Relaxed structures: Fm-3m NaBr(100) on Pmmm KAuO2(010)

2 cells of NaBr(100) on 2 of KAuO2(010), with [010] along [001]; the film is strained by +2.7% and −1.4% in the plane and +0.0% along its normal. The learned potential PET-MAD placed the film on the substrate, for up to three pairs of terminations. DFT then relaxed up to 6 Å on each side of the interface, with the rest of the substrate held and the rest of the film rigid, and the same atoms of each slab alone.

The interface (14 Au, 14 Br, 14 K, 14 Na and 28 O atoms), relaxed in r2SCAN+rVV10:
84
Lattice="0 5.8059 0 -6.0499 0 0 0 0 60.48" pbc="T T F"
K -6.045 5.803 7.92
O -4.54 1.58 9.439
O -1.503 1.58 9.443
Au -3.022 2.902 9.429
O -4.539 4.225 9.442
O -1.505 4.225 9.445
Au -6.046 2.903 9.487
K -3.022 0.001 11.09
K -6.047 0.001 11.274
O -4.537 1.575 12.973
O -1.513 1.575 12.973
Au -3.024 2.904 12.978
Au 0 2.904 12.973
O -4.538 4.232 12.973
O -1.513 4.232 12.973
K -3.025 0 14.723
K 0 0 14.723
O -4.537 1.568 16.483
O -1.512 1.568 16.483
Au -3.025 2.903 16.483
Au 0 2.903 16.483
O -4.537 4.238 16.483
O -1.512 4.238 16.483
K -3.025 0 18.243
K 0 0 18.243
O -4.537 1.568 20.003
O -1.512 1.568 20.003
Au -3.025 2.903 20.003
Au 0 2.903 20.003
O -4.537 4.238 20.003
O -1.512 4.238 20.003
K -3.025 0 21.762
K 0 0 21.762
O -4.537 1.568 23.522
O -1.512 1.568 23.522
Au -3.025 2.903 23.522
Au 0 2.903 23.522
O -4.537 4.238 23.522
O -1.512 4.238 23.522
K -3.025 0 25.282
K 0 0 25.282
O -4.547 1.574 27.044
O -1.52 1.573 27.043
Au -3.033 2.903 27.041
Au -0.009 2.903 27.045
O -4.547 4.231 27.042
O -1.52 4.232 27.044
K -3.041 5.805 28.716
K -0.017 5.805 28.94
Au -3.048 2.902 30.538
O -4.558 1.585 30.583
O -1.538 1.585 30.558
Au -0.023 2.902 30.582
O -4.557 4.219 30.559
O -1.538 4.219 30.578
K -3.049 5.805 31.996
Br -1.632 1.431 34.748
Br -4.542 4.437 34.747
Na -4.712 1.561 34.817
Na -1.46 4.306 34.845
Br -4.625 1.5 37.729
Na -1.606 1.466 37.717
Na -4.58 4.405 37.716
Br -1.561 4.371 37.738
Na -4.607 1.484 40.674
Br -1.583 1.484 40.674
Br -4.607 4.387 40.674
Na -1.583 4.387 40.674
Br -4.607 1.484 43.619
Na -1.583 1.484 43.619
Na -4.607 4.387 43.619
Br -1.583 4.387 43.619
Na -4.607 1.484 46.564
Br -1.583 1.484 46.564
Br -4.607 4.387 46.564
Na -1.583 4.387 46.564
Br -4.606 1.485 49.494
Na -1.569 1.49 49.53
Na -4.594 4.393 49.53
Br -1.581 4.388 49.494
Na -4.601 1.485 52.388
Na -1.576 4.388 52.388
Br -1.577 1.484 52.516
Br -4.602 4.387 52.516

The strained slab of Fm-3m NaBr(100) alone (14 Br and 14 Na atoms), relaxed in r2SCAN+rVV10:
28
Lattice="0 5.8059 0 -6.0499 0 0 0 0 32" pbc="T T F"
Br -1.583 1.488 7.105
Br -4.61 4.389 7.105
Na -4.614 1.484 7.234
Na -1.574 4.394 7.232
Br -4.612 1.484 10.125
Na -1.589 1.488 10.079
Na -4.614 4.388 10.079
Br -1.592 4.389 10.123
Na -4.619 1.486 13.053
Br -1.594 1.486 13.053
Br -4.619 4.389 13.053
Na -1.594 4.389 13.053
Br -4.619 1.486 15.998
Na -1.594 1.486 15.998
Na -4.619 4.389 15.998
Br -1.594 4.389 15.998
Na -4.619 1.486 18.944
Br -1.594 1.486 18.944
Br -4.619 4.389 18.944
Na -1.594 4.389 18.944
Br -4.618 1.487 21.873
Na -1.58 1.492 21.909
Na -4.605 4.394 21.909
Br -1.593 4.389 21.873
Na -4.613 1.487 24.767
Na -1.588 4.39 24.767
Br -1.589 1.485 24.895
Br -4.614 4.388 24.895
